Relaxed structures: P4/nmm TaMoN(001) on P63/mmc Ru(10-10)

6 cells of TaMoN(001) on 5 of Ru(10-10), with [110] along [0001]; the film is strained by +3.5% and −1.8% in the plane and −0.3% along its normal. The learned potential PET-MAD placed the film on the substrate, for up to three pairs of terminations. DFT then relaxed up to 6 Å on each side of the interface, with the rest of the substrate held and the rest of the film rigid, and the same atoms of each slab alone.

The interface (24 Mo, 24 N, 50 Ru and 24 Ta atoms), relaxed in r2SCAN+rVV10:
122
Lattice="0 4.2669 0 -13.4958 0 0 0 0 40.32" pbc="T T F"
Ru -10.796 3.196 7.363
Ru -8.097 3.196 7.363
Ru -5.397 3.196 7.363
Ru -2.698 3.196 7.363
Ru 0.001 3.196 7.363
Ru -12.144 1.063 8.025
Ru -9.445 1.063 8.025
Ru -6.746 1.063 8.025
Ru -4.047 1.063 8.025
Ru -1.348 1.063 8.025
Ru -12.147 3.199 9.549
Ru -9.448 3.199 9.549
Ru -6.749 3.199 9.549
Ru -4.05 3.199 9.549
Ru -1.35 3.199 9.549
Ru -10.797 1.065 10.318
Ru -8.098 1.065 10.318
Ru -5.399 1.065 10.318
Ru -2.699 1.065 10.318
Ru 0 1.065 10.318
Ru -10.797 3.2 11.903
Ru -8.098 3.2 11.903
Ru -5.399 3.2 11.903
Ru -2.7 3.2 11.903
Ru -0.001 3.2 11.903
Ru -12.153 1.066 12.671
Ru -9.444 1.066 12.657
Ru -6.749 1.066 12.681
Ru -4.053 1.066 12.657
Ru -1.344 1.066 12.671
Ru -9.438 3.199 14.217
Ru -4.059 3.2 14.216
Ru -12.183 3.199 14.254
Ru -6.75 3.199 14.279
Ru -1.315 3.199 14.255
Ru -10.82 1.066 14.928
Ru -2.677 1.066 14.929
Ru -8.118 1.066 15.013
Ru -5.382 1.066 15.009
Ru -0.001 1.066 15.051
Ru -10.795 3.199 16.521
Ru -8.086 3.199 16.54
Ru -5.412 3.199 16.538
Ru -2.703 3.2 16.522
Ru -0.002 3.199 16.583
Ru -9.489 1.066 17.165
Ru -4.012 1.067 17.16
Ru -12.076 1.066 17.328
Ru -6.747 1.065 17.349
Ru -1.424 1.067 17.331
N -11.197 1.065 19.365
N -2.284 1.064 19.369
N -13.489 3.198 19.446
Ta -11.225 3.198 19.409
Ta -2.256 3.198 19.411
N -6.74 1.065 19.459
N -8.957 3.198 19.485
Ta -6.74 3.199 19.487
N -4.523 3.198 19.486
Ta -13.49 1.065 19.688
Ta -8.915 1.065 19.669
Ta -4.564 1.065 19.669
Mo -11.242 1.065 21.519
Mo -2.239 1.065 21.522
Mo -6.74 1.065 21.586
Mo -13.488 3.198 21.557
Mo -8.994 3.198 21.58
Mo -4.487 3.198 21.581
Mo -13.488 1.065 23.044
Mo -9 1.065 23.058
Mo -4.481 1.065 23.058
Mo -11.249 3.198 23.052
Mo -6.741 3.198 23.069
Mo -2.232 3.198 23.052
Ta -11.239 1.064 24.89
Ta -6.741 1.064 24.89
Ta -2.242 1.064 24.89
Ta -13.489 3.197 24.89
Ta -8.99 3.197 24.89
Ta -4.491 3.197 24.89
N -13.49 1.063 25.228
N -8.991 1.063 25.228
N -4.492 1.063 25.228
N -11.24 3.197 25.228
N -6.742 3.197 25.228
N -2.243 3.197 25.228
N -11.24 1.063 27.135
N -6.741 1.063 27.135
N -2.242 1.063 27.135
N -13.489 3.196 27.135
N -8.99 3.196 27.135
N -4.492 3.196 27.135
Ta -13.489 1.063 27.475
Ta -8.99 1.063 27.475
Ta -4.491 1.063 27.475
Ta -11.239 3.197 27.475
Ta -6.741 3.197 27.475
Ta -2.242 3.197 27.475
Mo -11.247 1.059 29.306
Mo -6.748 1.059 29.306
Mo -2.25 1.059 29.306
Mo -8.998 3.193 29.306
Mo -4.499 3.193 29.306
Mo 0 3.193 29.306
Mo -13.492 1.059 30.784
Mo -8.993 1.059 30.784
Mo -4.495 1.059 30.784
Mo -11.243 3.192 30.784
Mo -6.744 3.192 30.784
Mo -2.246 3.192 30.784
Ta -11.242 1.06 32.601
Ta -6.743 1.06 32.601
Ta -2.245 1.06 32.601
Ta -13.491 3.193 32.601
Ta -8.993 3.193 32.601
Ta -4.494 3.193 32.601
N -13.493 1.058 32.968
N -8.994 1.058 32.968
N -4.495 1.058 32.968
N -11.243 3.192 32.968
N -6.745 3.192 32.968
N -2.246 3.192 32.968

The strained slab of P4/nmm TaMoN(001) alone (24 Mo, 24 N and 24 Ta atoms), relaxed in r2SCAN+rVV10:
72
Lattice="0 4.2669 0 -13.4958 0 0 0 0 26.88" pbc="T T F"
N -11.242 1.067 6.636
N -6.744 1.067 6.636
N -2.245 1.067 6.636
N -13.491 3.2 6.636
N -8.993 3.2 6.636
N -4.494 3.2 6.636
Ta -13.491 1.067 7.028
Ta -8.992 1.067 7.028
Ta -4.493 1.067 7.028
Ta -11.241 3.2 7.028
Ta -6.743 3.2 7.028
Ta -2.244 3.2 7.028
Mo -11.242 1.067 8.826
Mo -6.744 1.067 8.826
Mo -2.245 1.067 8.826
Mo -13.492 3.2 8.826
Mo -8.993 3.2 8.826
Mo -4.495 3.2 8.826
Mo -13.491 1.067 10.316
Mo -8.993 1.067 10.316
Mo -4.494 1.067 10.316
Mo -11.242 3.2 10.316
Mo -6.743 3.2 10.316
Mo -2.245 3.2 10.316
Ta -11.242 1.067 12.148
Ta -6.743 1.067 12.148
Ta -2.244 1.067 12.148
Ta -13.491 3.2 12.148
Ta -8.992 3.2 12.148
Ta -4.494 3.2 12.148
N -13.492 1.066 12.486
N -8.994 1.066 12.486
N -4.495 1.066 12.486
N -11.243 3.2 12.486
N -6.744 3.2 12.486
N -2.246 3.2 12.486
N -11.242 1.066 14.393
N -6.744 1.066 14.393
N -2.245 1.066 14.393
N -13.491 3.199 14.393
N -8.993 3.199 14.393
N -4.494 3.199 14.393
Ta -13.491 1.066 14.733
Ta -8.992 1.066 14.733
Ta -4.494 1.066 14.733
Ta -11.242 3.2 14.733
Ta -6.743 3.2 14.733
Ta -2.245 3.2 14.733
Mo -11.249 1.062 16.564
Mo -6.751 1.062 16.564
Mo -2.252 1.062 16.564
Mo -9 3.196 16.564
Mo -4.501 3.196 16.564
Mo -0.003 3.196 16.564
Mo -8.996 1.062 18.042
Mo -4.497 1.062 18.042
Mo 0.001 1.062 18.042
Mo -11.245 3.195 18.042
Mo -6.747 3.195 18.042
Mo -2.248 3.195 18.042
Ta -11.244 1.063 19.859
Ta -6.746 1.063 19.859
Ta -2.247 1.063 19.859
Ta -13.494 3.196 19.859
Ta -8.995 3.196 19.859
Ta -4.497 3.196 19.859
N -8.996 1.061 20.226
N -4.498 1.061 20.226
N 0.001 1.061 20.226
N -11.246 3.195 20.226
N -6.747 3.195 20.226
N -2.248 3.195 20.226
